Relaxed structures from a DFT study of Ta on Mo's site in free-standing monolayer 2H-MoS2

They can include metastable forms and reference structures, such as a clean host or a free molecule. Learned potentials proposed many of the starting structures, and made any amorphous part.

A slab (Mo80S162Ta, net moment 1 μB), relaxed in r2SCAN+rVV10:
243
Lattice="28.5506 0 0 -14.2753 24.7256 0 0 0 19" pbc="T T F"
S 6.354 1.832 7.946
S 9.523 1.832 7.944
S 12.691 1.832 7.944
S 15.86 1.832 7.944
S 19.028 1.832 7.944
S 22.197 1.832 7.946
S 0 1.879 7.945
S -1.594 4.608 7.947
S 1.594 4.608 7.947
S 4.764 4.586 7.946
S 7.935 4.581 7.945
S 11.106 4.58 7.944
S 14.275 4.58 7.944
S 17.445 4.58 7.944
S 20.615 4.581 7.945
S 23.787 4.587 7.946
S -3.177 7.342 7.943
S 0 7.345 7.944
S 3.177 7.342 7.943
S 6.348 7.331 7.944
S 9.519 7.328 7.944
S 12.69 7.326 7.944
S 15.861 7.326 7.944
S 19.032 7.328 7.944
S 22.203 7.331 7.944
S -4.76 10.08 7.944
S -1.587 10.083 7.943
S 1.588 10.083 7.944
S 4.761 10.08 7.944
S 7.932 10.075 7.944
S 11.104 10.073 7.944
S 14.275 10.072 7.944
S 17.447 10.073 7.944
S 20.619 10.075 7.944
S -6.344 12.821 7.944
S -3.172 12.824 7.944
S 0 12.825 7.944
S 3.172 12.824 7.944
S 6.344 12.821 7.944
S 9.516 12.819 7.944
S 12.689 12.818 7.944
S 15.862 12.818 7.944
S 19.035 12.819 7.944
S -7.926 15.563 7.944
S -4.755 15.566 7.944
S -1.585 15.568 7.943
S 1.585 15.568 7.943
S 4.755 15.566 7.944
S 7.926 15.563 7.944
S 11.101 15.562 7.944
S 14.275 15.563 7.945
S 17.45 15.562 7.944
S -9.505 18.303 7.944
S -6.336 18.309 7.943
S -3.168 18.313 7.944
S 0 18.314 7.943
S 3.168 18.313 7.944
S 6.336 18.309 7.943
S 9.505 18.303 7.943
S 12.685 18.307 7.947
S 15.866 18.307 7.946
S -11.082 21.042 7.948
S 11.082 21.042 7.947
S -7.914 21.053 7.944
S -4.749 21.058 7.943
S -1.583 21.06 7.944
S 1.583 21.06 7.944
S 4.749 21.058 7.943
S 7.915 21.053 7.944
S -12.648 23.786 7.945
S -9.488 23.802 7.947
S -6.328 23.805 7.944
S -3.165 23.808 7.944
S 0 23.809 7.944
S 3.166 23.808 7.944
S 6.329 23.806 7.943
S 9.488 23.802 7.947
S 12.648 23.786 7.945
S 3.181 1.836 7.952
S 25.371 1.836 7.952
S 14.275 21.053 7.952
Ta -0.001 -0.001 9.5
Mo 9.527 -0.001 9.5
Mo 12.692 0 9.5
Mo 15.859 0 9.5
Mo 19.024 -0.001 9.5
Mo 7.938 2.749 9.5
Mo 11.107 2.748 9.5
Mo 14.275 2.748 9.5
Mo 17.444 2.748 9.5
Mo 20.613 2.749 9.5
Mo -1.599 2.781 9.5
Mo 1.599 2.781 9.5
Mo 4.765 2.751 9.5
Mo 23.786 2.751 9.5
Mo -3.181 5.514 9.5
Mo 0 5.517 9.5
Mo 3.181 5.514 9.5
Mo 6.35 5.5 9.5
Mo 9.521 5.497 9.5
Mo 12.691 5.496 9.5
Mo 15.86 5.495 9.5
Mo 19.03 5.497 9.5
Mo 22.201 5.5 9.5
Mo 7.934 8.244 9.5
Mo 11.105 8.242 9.5
Mo 14.275 8.242 9.5
Mo 17.446 8.242 9.5
Mo 20.617 8.244 9.5
Mo -4.763 8.251 9.5
Mo -1.588 8.256 9.5
Mo 1.588 8.256 9.5
Mo 4.763 8.251 9.5
Mo -6.346 10.992 9.5
Mo -3.174 10.995 9.5
Mo 0 10.996 9.5
Mo 3.174 10.995 9.5
Mo 6.346 10.992 9.5
Mo 9.518 10.989 9.5
Mo 12.69 10.987 9.5
Mo 15.861 10.987 9.5
Mo 19.033 10.989 9.5
Mo -7.929 13.734 9.5
Mo -4.757 13.737 9.5
Mo -1.586 13.739 9.5
Mo 1.586 13.739 9.5
Mo 4.758 13.737 9.5
Mo 7.929 13.734 9.5
Mo 11.102 13.732 9.5
Mo 14.275 13.732 9.5
Mo 17.449 13.732 9.5
Mo -9.511 16.475 9.5
Mo -6.34 16.479 9.5
Mo -3.17 16.483 9.5
Mo 0 16.484 9.5
Mo 3.17 16.483 9.5
Mo 6.34 16.479 9.5
Mo 9.511 16.476 9.5
Mo 12.687 16.476 9.5
Mo 15.863 16.476 9.5
Mo -11.09 19.214 9.5
Mo -7.92 19.222 9.5
Mo -4.752 19.227 9.5
Mo -1.584 19.229 9.5
Mo 1.584 19.229 9.5
Mo 4.752 19.227 9.5
Mo 7.92 19.222 9.5
Mo 11.09 19.214 9.5
Mo 14.276 19.223 9.5
Mo -12.667 21.95 9.5
Mo 12.667 21.95 9.5
Mo -9.498 21.967 9.5
Mo -6.331 21.973 9.5
Mo -3.166 21.976 9.5
Mo 0 21.977 9.5
Mo 3.166 21.976 9.5
Mo 6.332 21.973 9.5
Mo 9.498 21.967 9.5
Mo -11.066 24.72 9.5
Mo -7.91 24.723 9.5
Mo 7.91 24.723 9.5
Mo 11.067 24.72 9.5
S 3.181 1.836 11.049
S 25.37 1.836 11.048
S 14.276 21.053 11.049
S 6.354 1.832 11.054
S 9.523 1.832 11.056
S 12.691 1.832 11.056
S 15.86 1.832 11.056
S 19.028 1.832 11.056
S 22.197 1.833 11.054
S 0 1.879 11.055
S -1.594 4.608 11.053
S 1.594 4.608 11.053
S 4.764 4.586 11.054
S 7.935 4.581 11.056
S 11.106 4.58 11.056
S 14.275 4.58 11.056
S 17.445 4.58 11.056
S 20.616 4.581 11.055
S 23.787 4.587 11.054
S -3.177 7.342 11.056
S 0 7.345 11.056
S 3.177 7.342 11.057
S 6.348 7.331 11.056
S 9.519 7.328 11.056
S 12.69 7.326 11.056
S 15.861 7.326 11.056
S 19.032 7.328 11.056
S 22.203 7.331 11.056
S -4.76 10.08 11.057
S -1.587 10.083 11.057
S 1.588 10.083 11.056
S 4.761 10.08 11.057
S 7.932 10.075 11.056
S 11.104 10.073 11.056
S 14.275 10.072 11.056
S 17.447 10.073 11.056
S 20.619 10.075 11.056
S -6.344 12.821 11.057
S -3.172 12.824 11.057
S 0 12.825 11.057
S 3.172 12.824 11.057
S 6.344 12.821 11.057
S 9.516 12.819 11.056
S 12.689 12.818 11.056
S 15.862 12.818 11.056
S 19.035 12.819 11.056
S -7.926 15.563 11.057
S -4.755 15.566 11.057
S -1.585 15.568 11.057
S 1.585 15.568 11.057
S 4.755 15.566 11.057
S 7.926 15.563 11.057
S 11.101 15.562 11.056
S 14.275 15.563 11.056
S 17.45 15.562 11.056
S -9.505 18.303 11.057
S -6.336 18.309 11.057
S -3.168 18.313 11.057
S 0 18.314 11.057
S 3.168 18.313 11.057
S 6.336 18.309 11.057
S 9.505 18.303 11.057
S 12.685 18.307 11.054
S 15.866 18.306 11.054
S -11.082 21.042 11.053
S 11.082 21.042 11.053
S -7.914 21.053 11.056
S -4.749 21.058 11.057
S -1.583 21.06 11.057
S 1.583 21.06 11.057
S 4.749 21.058 11.057
S 7.915 21.053 11.056
S -12.648 23.786 11.056
S -9.488 23.802 11.053
S -6.328 23.805 11.057
S -3.165 23.808 11.057
S 0 23.809 11.057
S 3.166 23.808 11.057
S 6.329 23.806 11.057
S 9.488 23.802 11.053
S 12.648 23.786 11.056

A slab (Mo35S72Ta, charge -1), relaxed in rev-vdW-DF2:
108
Lattice="19.0201 0 0 -9.5101 16.4719 0 0 0 19" pbc="T T F"
S 3.172 1.831 7.937
S 6.341 1.828 7.934
S 9.51 1.828 7.933
S 12.679 1.829 7.933
S 15.849 1.831 7.937
S 0.001 1.865 7.916
S -1.587 4.587 7.931
S 1.588 4.587 7.931
S 4.754 4.577 7.934
S 7.924 4.575 7.934
S 11.096 4.575 7.933
S 14.266 4.577 7.933
S -3.169 7.326 7.931
S 0 7.326 7.932
S 3.169 7.325 7.932
S 6.338 7.322 7.933
S 9.51 7.321 7.933
S 12.681 7.322 7.933
S -4.75 10.065 7.931
S -1.583 10.067 7.931
S 1.583 10.067 7.931
S 4.75 10.065 7.931
S 7.923 10.066 7.934
S 11.097 10.066 7.934
S -6.331 12.803 7.931
S -3.166 12.809 7.932
S 0 12.809 7.931
S 3.166 12.809 7.932
S 6.332 12.804 7.931
S 9.51 12.809 7.936
S -7.895 15.539 7.916
S 7.895 15.54 7.916
S -4.743 15.553 7.931
S -1.582 15.553 7.932
S 1.582 15.553 7.931
S 4.744 15.553 7.931
Ta 0 0 9.5
Mo 4.758 2.747 9.5
Mo 7.926 2.744 9.5
Mo 11.095 2.744 9.5
Mo 14.263 2.747 9.5
Mo -1.594 2.764 9.5
Mo 1.595 2.765 9.5
Mo -3.17 5.5 9.5
Mo 0 5.5 9.5
Mo 3.17 5.499 9.501
Mo 6.339 5.492 9.5
Mo 9.51 5.491 9.5
Mo 12.681 5.492 9.5
Mo -4.752 8.238 9.5
Mo -1.584 8.24 9.5
Mo 1.584 8.24 9.5
Mo 4.752 8.238 9.5
Mo 7.924 8.236 9.5
Mo 11.096 8.236 9.5
Mo -6.332 10.977 9.5
Mo -3.166 10.98 9.5
Mo 0 10.981 9.5
Mo 3.166 10.98 9.5
Mo 6.332 10.977 9.5
Mo 9.51 10.979 9.5
Mo -7.913 13.708 9.5
Mo -4.747 13.722 9.5
Mo -1.582 13.724 9.5
Mo 1.582 13.724 9.5
Mo 4.747 13.722 9.5
Mo 7.914 13.708 9.5
Mo -6.318 16.47 9.5
Mo -3.162 16.467 9.5
Mo 0 16.469 9.5
Mo 3.163 16.467 9.5
Mo 6.319 16.47 9.5
S 3.172 1.831 11.064
S 6.341 1.829 11.067
S 9.51 1.829 11.067
S 12.679 1.829 11.066
S 15.848 1.831 11.064
S 0 1.865 11.084
S -1.588 4.587 11.069
S 1.587 4.587 11.069
S 4.754 4.577 11.067
S 7.925 4.575 11.067
S 11.096 4.575 11.067
S 14.266 4.578 11.067
S -3.169 7.326 11.069
S 0 7.326 11.069
S 3.169 7.326 11.069
S 6.339 7.322 11.067
S 9.51 7.321 11.067
S 12.681 7.322 11.067
S -4.75 10.065 11.069
S -1.583 10.067 11.069
S 1.583 10.067 11.069
S 4.75 10.065 11.069
S 7.923 10.066 11.067
S 11.097 10.066 11.066
S -6.331 12.803 11.069
S -3.165 12.809 11.069
S 0 12.809 11.069
S 3.166 12.809 11.068
S 6.332 12.804 11.069
S 9.51 12.809 11.065
S -7.894 15.539 11.084
S 7.896 15.539 11.084
S -4.744 15.553 11.07
S -1.582 15.553 11.069
S 1.582 15.553 11.069
S 4.744 15.553 11.069

A slab (Mo80S162Ta, charge -1), relaxed in r2SCAN+rVV10:
243
Lattice="28.5506 0 0 -14.2753 24.7256 0 0 0 19" pbc="T T F"
S 3.176 1.833 7.948
S 6.347 1.829 7.946
S 9.518 1.829 7.945
S 12.69 1.83 7.945
S 15.861 1.83 7.945
S 19.033 1.83 7.945
S 22.204 1.83 7.945
S 25.375 1.833 7.948
S 0.001 1.866 7.929
S -1.589 4.592 7.943
S 1.589 4.592 7.944
S 4.758 4.582 7.946
S 7.93 4.578 7.945
S 11.103 4.578 7.945
S 14.275 4.578 7.945
S 17.448 4.578 7.945
S 20.621 4.578 7.945
S 23.793 4.582 7.945
S -3.172 7.334 7.944
S 0 7.335 7.944
S 3.172 7.334 7.944
S 6.343 7.328 7.945
S 9.516 7.326 7.945
S 12.689 7.326 7.945
S 15.862 7.326 7.945
S 19.035 7.326 7.945
S 22.207 7.328 7.945
S -4.758 10.077 7.944
S -1.586 10.079 7.944
S 1.586 10.079 7.944
S 4.758 10.077 7.944
S 7.93 10.074 7.945
S 11.102 10.074 7.945
S 14.275 10.074 7.945
S 17.448 10.074 7.945
S 20.621 10.074 7.945
S -6.343 12.822 7.944
S -3.171 12.823 7.944
S 0 12.824 7.944
S 3.171 12.823 7.944
S 6.343 12.822 7.944
S 9.515 12.821 7.945
S 12.689 12.821 7.945
S 15.862 12.821 7.945
S 19.035 12.821 7.945
S -7.927 15.567 7.944
S -4.756 15.568 7.944
S -1.585 15.569 7.944
S 1.585 15.569 7.944
S 4.756 15.568 7.944
S 7.927 15.567 7.944
S 11.101 15.568 7.945
S 14.275 15.569 7.945
S 17.45 15.568 7.945
S -9.51 18.311 7.944
S -6.339 18.313 7.944
S -3.17 18.314 7.944
S 0 18.314 7.944
S 3.17 18.314 7.944
S 6.34 18.313 7.944
S 9.51 18.311 7.944
S 12.686 18.314 7.946
S 15.864 18.314 7.946
S -11.093 21.053 7.944
S -7.924 21.058 7.945
S -4.754 21.059 7.944
S -1.585 21.06 7.944
S 1.585 21.06 7.944
S 4.754 21.06 7.944
S 7.924 21.059 7.944
S 11.093 21.054 7.943
S 14.276 21.059 7.948
S -12.659 23.792 7.929
S -9.504 23.806 7.943
S -6.338 23.806 7.944
S -3.169 23.807 7.944
S 0 23.808 7.944
S 3.169 23.807 7.944
S 6.338 23.806 7.944
S 9.505 23.806 7.943
S 12.66 23.793 7.929
Ta 0 0 9.5
Mo 3.196 -0.001 9.5
Mo 12.691 -0.002 9.5
Mo 15.86 -0.002 9.5
Mo 19.029 -0.002 9.5
Mo 25.356 -0.001 9.5
Mo 4.763 2.749 9.5
Mo 7.933 2.746 9.5
Mo 11.104 2.746 9.5
Mo 14.275 2.746 9.5
Mo 17.447 2.746 9.5
Mo 20.618 2.746 9.5
Mo 23.789 2.75 9.5
Mo -1.597 2.767 9.5
Mo 1.597 2.767 9.5
Mo -3.173 5.506 9.5
Mo 0 5.506 9.5
Mo 3.173 5.506 9.501
Mo 6.345 5.497 9.5
Mo 9.517 5.495 9.5
Mo 12.689 5.494 9.5
Mo 15.862 5.494 9.5
Mo 19.034 5.495 9.5
Mo 22.206 5.497 9.5
Mo -4.759 8.247 9.5
Mo 4.758 8.248 9.5
Mo 7.93 8.243 9.5
Mo 11.103 8.242 9.5
Mo 14.275 8.242 9.5
Mo 17.448 8.242 9.5
Mo 20.621 8.243 9.5
Mo -1.586 8.25 9.5
Mo 1.586 8.25 9.5
Mo -6.344 10.991 9.5
Mo -3.172 10.993 9.5
Mo 0 10.994 9.5
Mo 3.172 10.993 9.5
Mo 6.344 10.991 9.5
Mo 9.516 10.99 9.5
Mo 12.689 10.989 9.5
Mo 15.862 10.989 9.5
Mo 19.035 10.99 9.5
Mo -7.928 13.736 9.5
Mo -4.757 13.737 9.5
Mo -1.585 13.739 9.5
Mo 1.585 13.739 9.5
Mo 4.757 13.737 9.5
Mo 7.928 13.736 9.5
Mo 11.101 13.736 9.5
Mo 14.275 13.736 9.5
Mo 17.449 13.736 9.5
Mo -9.512 16.481 9.5
Mo -6.341 16.482 9.5
Mo -3.17 16.483 9.5
Mo 0 16.484 9.5
Mo 3.17 16.483 9.5
Mo 6.34 16.482 9.5
Mo 9.513 16.481 9.5
Mo 12.687 16.482 9.5
Mo 15.863 16.482 9.5
Mo -11.093 19.225 9.5
Mo -7.924 19.227 9.5
Mo -4.754 19.228 9.5
Mo -1.585 19.229 9.5
Mo 1.585 19.229 9.5
Mo 4.754 19.228 9.5
Mo 7.924 19.227 9.5
Mo 11.093 19.225 9.5
Mo 14.275 19.227 9.5
Mo -12.678 21.959 9.5
Mo -9.507 21.973 9.5
Mo -6.337 21.974 9.5
Mo -3.169 21.976 9.5
Mo 0 21.976 9.5
Mo 3.169 21.976 9.5
Mo 6.337 21.974 9.5
Mo 9.507 21.973 9.5
Mo 12.678 21.959 9.5
Mo -7.921 24.721 9.5
Mo -4.754 24.722 9.5
Mo 7.921 24.72 9.5
S 3.176 1.833 11.052
S 6.347 1.83 11.055
S 9.518 1.829 11.055
S 12.69 1.83 11.055
S 15.861 1.83 11.055
S 19.033 1.83 11.055
S 22.204 1.83 11.054
S 25.375 1.834 11.052
S 0 1.865 11.071
S -1.589 4.592 11.057
S 1.589 4.592 11.057
S 4.758 4.582 11.055
S 7.93 4.579 11.055
S 11.103 4.578 11.055
S 14.275 4.578 11.055
S 17.448 4.578 11.055
S 20.621 4.579 11.055
S 23.793 4.582 11.055
S -3.172 7.334 11.056
S 0 7.335 11.056
S 3.172 7.334 11.057
S 6.343 7.328 11.055
S 9.516 7.326 11.055
S 12.689 7.326 11.055
S 15.862 7.326 11.055
S 19.035 7.326 11.055
S 22.207 7.328 11.055
S -4.758 10.077 11.056
S -1.586 10.079 11.056
S 1.585 10.079 11.056
S 4.758 10.077 11.056
S 7.93 10.074 11.055
S 11.102 10.074 11.055
S 14.275 10.074 11.055
S 17.448 10.074 11.055
S 20.621 10.074 11.055
S -6.343 12.822 11.056
S -3.171 12.823 11.056
S 0 12.824 11.056
S 3.171 12.823 11.056
S 6.343 12.822 11.056
S 9.515 12.821 11.055
S 12.689 12.821 11.055
S 15.862 12.821 11.055
S 19.035 12.821 11.055
S -7.927 15.567 11.056
S -4.756 15.568 11.056
S -1.585 15.569 11.056
S 1.585 15.569 11.056
S 4.756 15.568 11.056
S 7.927 15.567 11.056
S 11.101 15.568 11.055
S 14.275 15.569 11.055
S 17.45 15.568 11.055
S -9.51 18.311 11.056
S -6.339 18.313 11.056
S -3.17 18.314 11.056
S 0 18.314 11.056
S 3.17 18.314 11.056
S 6.34 18.313 11.056
S 9.51 18.312 11.056
S 12.686 18.314 11.054
S 15.864 18.314 11.054
S -11.093 21.053 11.057
S -7.923 21.058 11.056
S -4.754 21.059 11.056
S -1.585 21.06 11.056
S 1.585 21.06 11.056
S 4.754 21.06 11.056
S 7.924 21.059 11.056
S 11.093 21.054 11.056
S 14.276 21.058 11.053
S -12.659 23.793 11.071
S -9.504 23.806 11.058
S -6.338 23.806 11.057
S -3.169 23.807 11.056
S 0 23.808 11.056
S 3.169 23.807 11.056
S 6.338 23.806 11.056
S 9.504 23.806 11.057
S 12.661 23.793 11.071
